Relaxed structures: Hg4SrAs2

A uniaxial stress strained Hg4SrAs2 along [11-20]. Positive strain is tensile. Indices refer to the conventional cell of the ordered crystal (R-3m). The atoms and the rest of the lattice relaxed, so that the only stress is the imposed one.

Hg4SrAs2 (R-3m), -0.8% uniaxial strain along [11-20], relaxed in r2SCAN (VASP):
{"group": "C2/m", "cell": {"a": 8.76, "b": 4.987, "c": 8.698, "beta": 109.91}, "sites": [["As", "4i", 0.2446, 0.5, 0.2391], ["Hg", "4i", 0.1, 0.5, 0.7975], ["Hg", "4i", 0.1366, 0, 0.4144], ["Sr", "2a", 0, 0, 0]]}

Hg4SrAs2 (R-3m), -0.8% uniaxial strain along [11-20], relaxed in PBEsol (VASP):
{"group": "C2/m", "cell": {"a": 8.619, "b": 4.908, "c": 8.586, "beta": 109.88}, "sites": [["As", "4i", 0.2458, 0.5, 0.2418], ["Hg", "4i", 0.0993, 0.5, 0.7961], ["Hg", "4i", 0.1361, 0, 0.4122], ["Sr", "2a", 0, 0, 0]]}

Hg4SrAs2 (R-3m), -1.6% uniaxial strain along [11-20], relaxed in r2SCAN (VASP):
{"group": "C2/m", "cell": {"a": 8.814, "b": 4.947, "c": 8.728, "beta": 110.28}, "sites": [["As", "4i", 0.2429, 0.5, 0.2392], ["Hg", "4i", 0.1008, 0.5, 0.7976], ["Hg", "4i", 0.1352, 0, 0.4143], ["Sr", "2a", 0, 0, 0]]}

Hg4SrAs2 (R-3m), -1.6% uniaxial strain along [11-20], relaxed in PBEsol (VASP):
{"group": "C2/m", "cell": {"a": 8.671, "b": 4.869, "c": 8.616, "beta": 110.27}, "sites": [["As", "4i", 0.2443, 0.5, 0.2418], ["Hg", "4i", 0.1, 0.5, 0.7961], ["Hg", "4i", 0.1347, 0, 0.4122], ["Sr", "2a", 0, 0, 0]]}

Hg4SrAs2 (R-3m), -2.4% uniaxial strain along [11-20], relaxed in r2SCAN (VASP):
{"group": "C2/m", "cell": {"a": 8.875, "b": 4.906, "c": 8.754, "beta": 110.64}, "sites": [["As", "4i", 0.2409, 0.5, 0.2392], ["Hg", "4i", 0.1019, 0.5, 0.7976], ["Hg", "4i", 0.1335, 0, 0.4144], ["Sr", "2a", 0, 0, 0]]}

Hg4SrAs2 (R-3m), -2.4% uniaxial strain along [11-20], relaxed in PBEsol (VASP):
{"group": "C2/m", "cell": {"a": 8.729, "b": 4.829, "c": 8.643, "beta": 110.62}, "sites": [["As", "4i", 0.2425, 0.5, 0.2419], ["Hg", "4i", 0.1009, 0.5, 0.7961], ["Hg", "4i", 0.1331, 0, 0.4123], ["Sr", "2a", 0, 0, 0]]}

Hg4SrAs2 (R-3m), -2.4% uniaxial strain along [11-20], other dimensions held, relaxed in r2SCAN (VASP):
{"group": "C2/m", "cell": {"a": 8.707, "b": 4.906, "c": 8.67, "beta": 109.56}, "sites": [["As", "4i", 0.2419, 0.5, 0.2384], ["Hg", "4i", 0.1013, 0.5, 0.7975], ["Hg", "4i", 0.1351, 0, 0.4146], ["Sr", "2a", 0, 0, 0]]}

Hg4SrAs2 (R-3m), -2.4% uniaxial strain along [11-20], other dimensions held, relaxed in PBEsol (VASP):
{"group": "C2/m", "cell": {"a": 8.57, "b": 4.829, "c": 8.556, "beta": 109.5}, "sites": [["As", "4i", 0.2429, 0.5, 0.2408], ["Hg", "4i", 0.1009, 0.5, 0.7962], ["Hg", "4i", 0.1343, 0, 0.4127], ["Sr", "2a", 0, 0, 0]]}
